Relaxed surfaces of Cu2MnTe3 (Fdd2)

Miller indices refer to the conventional cell with roughly a = 8.5 Å, b = 25.5 Å, c = 12.1 Å. A slab's termination, or an adsorbate's site, needn't be the most stable one. Unless it was free, the lattice is the bulk crystal's, which may come from another functional.

A (101) slab (24 Cu, 12 Mn and 36 Te atoms, net moment 39.2 μB), relaxed in r2SCAN with the first 24 atoms held:
72
Lattice="7.3735 0 0 0 25.1205 0 0 0 22.1631" pbc="T T F"
Te 7.357 0.113 10.628
Te 7.213 4.21 10.617
Te 3.665 6.393 10.621
Te 7.352 12.448 10.621
Te 3.527 14.63 10.617
Te 3.67 18.728 10.628
Te 7.265 20.88 10.607
Te 3.578 23.081 10.607
Te 3.654 2.04 10.715
Te 7.341 16.801 10.715
Te 7.314 8.35 10.76
Te 3.627 10.49 10.76
Cu 6.084 2.123 11.541
Mn 2.358 4.239 11.508
Cu 6.041 6.28 11.546
Cu 2.374 8.404 11.508
Cu 6.06 10.437 11.508
Cu 2.354 12.56 11.546
Mn 6.045 14.602 11.508
Cu 2.397 16.717 11.541
Cu 2.349 0 11.55
Cu 6.036 18.84 11.55
Mn 2.392 20.882 11.556
Mn 6.079 23.079 11.556
Te 4.878 8.309 7.127
Te 1.191 10.531 7.127
Te 1.146 2.099 7.277
Te 4.833 16.741 7.277
Te 1.236 18.911 7.313
Te 4.923 25.05 7.313
Te 4.881 4.212 7.373
Te 1.204 6.251 7.372
Te 4.89 12.59 7.372
Te 1.194 14.629 7.373
Te 4.869 20.933 7.376
Te 1.182 23.027 7.376
Cu 7.343 0.008 8.044
Mn 3.618 2.055 8.039
Cu 3.633 6.304 8.048
Cu 7.32 12.536 8.048
Mn 7.305 16.786 8.039
Cu 3.656 18.832 8.044
Cu 7.301 20.951 8.022
Cu 3.614 23.009 8.022
Cu 7.313 4.173 8.051
Mn 7.329 8.418 8.064
Mn 3.642 10.422 8.064
Cu 3.627 14.667 8.051
Mn 4.777 8.362 12.784
Mn 1.091 10.478 12.784
Mn 0.99 1.924 12.879
Mn 4.677 16.916 12.879
Cu 4.721 0.029 13.222
Cu 1.035 18.811 13.222
Cu 4.741 4.178 13.424
Cu 1.054 14.663 13.424
Cu 4.745 20.947 13.472
Cu 1.059 23.014 13.472
Cu 1.056 6.277 13.59
Cu 4.742 12.563 13.59
Te 5.994 2.081 14.144
Te 2.264 4.099 14.135
Te 5.949 6.305 14.143
Te 2.358 8.406 14.114
Te 6.045 10.434 14.114
Te 2.262 12.535 14.143
Te 5.951 14.741 14.135
Te 2.307 16.76 14.144
Te 6.024 18.856 14.164
Te 2.281 20.878 14.171
Te 5.968 23.083 14.171
Te 2.338 25.105 14.164

A (031) slab (24 Cu, 12 Mn and 36 Te atoms, net moment 40 μB), relaxed in r2SCAN with the first 24 atoms held:
72
Lattice="8.4716 0 0 0 22.0362 0 0 0 22.1153" pbc="T T F"
Mn 0.029 1.999 10.58
Cu 4.215 2.057 10.64
Cu 6.333 5.695 10.591
Cu 4.236 9.349 10.641
Cu 0 9.354 10.637
Mn 2.089 13.018 10.58
Cu 6.374 13.075 10.64
Cu 4.256 16.713 10.591
Cu 2.118 20.372 10.637
Cu 6.354 20.367 10.641
Mn 2.147 5.731 10.666
Mn 8.442 16.75 10.666
Te 6.288 0.765 11.435
Te 6.35 8.128 11.35
Te 4.302 11.783 11.435
Te 4.24 19.147 11.35
Te 2.206 0.743 11.487
Te 4.324 4.442 11.525
Te 8.406 4.499 11.523
Te 2.122 8.257 11.535
Te 8.384 11.761 11.487
Te 2.184 15.517 11.523
Te 6.266 15.46 11.525
Te 8.467 19.275 11.535
Te 8.414 2.186 7.953
Te 6.436 5.749 7.982
Te 2.258 5.834 8.027
Te 0.011 9.5 8.033
Te 4.328 9.475 8.015
Te 2.176 13.204 7.953
Te 4.154 16.768 7.982
Te 8.332 16.852 8.027
Te 2.107 20.519 8.033
Te 6.262 20.493 8.015
Te 4.248 2.04 8.053
Te 6.341 13.058 8.053
Cu 2.176 10.724 8.524
Cu 8.413 21.742 8.524
Cu 2.133 3.339 8.596
Cu 0.08 7.028 8.626
Cu 8.456 14.357 8.596
Cu 2.038 18.046 8.626
Cu 6.292 3.366 8.922
Cu 4.297 14.384 8.922
Mn 4.449 7.064 9.25
Mn 6.141 18.082 9.25
Mn 6.407 10.661 9.4
Mn 4.182 21.679 9.4
Cu 2.128 0.813 14.064
Mn 6.334 0.788 14.116
Cu 0.013 4.452 14.098
Cu 4.245 4.454 14.096
Mn 6.317 8.125 14.055
Cu 2.13 8.152 14.1
Mn 4.255 11.806 14.116
Cu 8.461 11.831 14.064
Cu 2.104 15.471 14.098
Cu 6.344 15.473 14.096
Mn 4.272 19.143 14.055
Cu 8.46 19.17 14.1
Te 2.128 3.238 14.695
Te 0.031 6.895 14.744
Te 8.461 14.256 14.695
Te 2.087 17.913 14.744
Te 6.367 3.286 14.823
Te 4.182 6.871 14.814
Te 2.067 10.583 14.771
Te 4.222 14.304 14.823
Te 6.408 17.889 14.814
Te 0.05 21.601 14.771
Te 6.426 10.592 14.93
Te 4.164 21.61 14.93

A (021) slab (24 Cu, 12 Mn and 36 Te atoms, net moment 43.2 μB), relaxed in r2SCAN with the first 28 atoms held:
72
Lattice="8.4716 0 0 -4.2358 17.4202 0 0 0 27.015" pbc="T T F"
Te 4.302 16.464 11.117
Te -0.088 16.453 11.172
Cu -2.138 10.33 11.492
Mn 2.147 10.38 11.558
Te -2.122 12.865 11.756
Te 2.122 13.027 11.911
Mn 0.029 6.705 12.211
Cu 4.215 6.773 12.259
Te -0.066 9.341 12.641
Te 4.324 9.286 12.655
Cu 2.118 3.125 12.99
Cu 6.354 3.12 12.995
Te 2.206 5.652 13.348
Te 6.288 5.663 13.292
Cu 0.021 16.949 13.667
Mn 4.206 16.999 13.733
Te 4.24 2.064 13.931
Te -0.004 2.226 14.087
Mn -2.147 13.324 14.387
Cu 2.138 13.392 14.434
Te 2.03 15.905 14.831
Te -2.052 15.96 14.817
Cu 0 9.739 15.171
Cu 4.236 9.744 15.166
Te 0.066 12.282 15.468
Te 4.148 12.271 15.523
Cu 2.097 6.148 15.843
Mn 6.383 6.198 15.909
Te 3.031 16.964 7.353
Te -2.641 16.977 7.56
Te 0.042 13.638 8.075
Te 4.409 13.348 8.159
Cu 2.287 14.763 8.33
Te -1.955 9.905 8.91
Te 2.29 9.966 8.936
Cu 0.155 11.358 9.232
Mn -2.082 14.935 9.329
Te 0.091 6.389 9.553
Te 4.302 6.174 9.724
Mn 6.34 0.04 9.873
Mn 4.488 11.353 9.937
Cu 2.145 0.15 9.984
Cu 6.37 7.632 10.027
Cu 2.267 7.658 10.052
Cu 0.032 4.005 10.349
Te 6.355 2.701 10.426
Te 2.152 2.67 10.451
Cu 0.061 13.862 10.624
Cu 4.184 13.94 10.662
Mn 4.226 4.092 11.563
Te 2.116 8.72 16.201
Te -2.111 8.832 16.256
Cu 0.011 2.501 16.631
Mn 4.25 2.548 16.578
Te 0.049 5.092 16.937
Te 4.186 5.193 17.041
Cu 2.119 16.371 17.346
Cu -2.114 16.378 17.354
Cu -0.011 7.628 17.492
Cu 4.262 7.75 17.51
Te 2.101 1.48 17.618
Te 6.399 1.47 17.612
Cu 4.252 12.749 18.038
Mn -0.033 12.777 18.087
Te 4.234 15.245 18.08
Te -0.003 15.377 18.338
Cu -2.138 9.177 18.858
Mn 2.084 9.206 18.873
Te -2.181 11.705 19.121
Te 2.162 11.803 19.19
Te -0.049 8.172 19.948
Te 4.231 8.224 19.979

A (111) slab (16 Cu, 8 Mn and 24 Te atoms, net moment 26.9 μB), relaxed in r2SCAN with the first 18 atoms held:
48
Lattice="7.3735 0 0 -2.4333 13.03 0 0 0 27.3986" pbc="T T F"
Cu 3.534 0.517 11.397
Te 1.121 4.785 11.76
Cu -0.133 2.574 11.925
Te 4.845 6.709 12.147
Cu 3.554 4.534 12.466
Te 1.02 8.814 12.723
Cu -0.152 6.571 13.068
Te 4.834 10.88 13.395
Mn 3.538 8.549 13.574
Te 1.163 12.761 13.824
Cu -0.11 10.579 14.17
Te -0.182 1.811 14.377
Cu 3.529 12.624 14.743
Te 3.505 3.932 14.962
Mn 2.318 1.56 15.292
Te -0.09 6.001 15.555
Mn 6.005 3.678 15.876
Te 3.58 7.836 16.152
Te 5.851 1.43 7.166
Te 2.253 3.563 7.574
Te 5.938 5.647 8.357
Cu 0.5 2.055 8.508
Mn 4.722 3.32 8.543
Te 2.318 7.603 8.99
Mn 1.065 5.324 9.145
Te -1.384 9.645 9.446
Cu 5.916 0.852 9.651
Cu 4.745 7.457 9.7
Te 2.216 11.664 10.054
Cu 1.002 9.362 10.223
Te 1.106 0.743 10.613
Mn 4.724 11.461 10.802
Te 4.765 2.755 11.162
Cu 2.326 5.532 16.539
Te -0.143 9.817 16.606
Cu 4.873 1.16 16.832
Cu 5.912 7.587 17.101
Cu -1.216 12.023 17.155
Te 3.657 11.972 17.244
Mn 2.339 9.714 17.649
Cu 1.104 3.163 17.656
Te 2.495 1.012 17.891
Cu 4.776 5.16 18.158
Mn 0.832 6.989 18.227
Te 6.027 2.912 18.383
Te 2.35 4.932 19.033
Te 5.906 6.96 19.552
Te 2.14 8.496 19.934
